Relaxed crystal structures

La2MoH6 (Fm-3m), relaxed in r2SCANh:
{"group": "Fm-3m", "cell": {"a": 7.584}, "sites": [["La", "8c", 0.25, 0.25, 0.25], ["Mo", "4a", 0, 0, 0], ["H", "24e", 0.2451, 0, 0]]}

La2WH6 (Fm-3m), relaxed in r2SCANh:
{"group": "Fm-3m", "cell": {"a": 7.617}, "sites": [["La", "8c", 0.25, 0.25, 0.25], ["W", "4a", 0, 0, 0], ["H", "24e", 0.2425, 0, 0]]}

Ac2MoH6 (Fm-3m), relaxed in r2SCAN:
{"group": "Fm-3m", "cell": {"a": 7.858}, "sites": [["Ac", "8c", 0.25, 0.25, 0.25], ["Mo", "4a", 0, 0, 0], ["H", "24e", 0.2384, 0, 0]]}
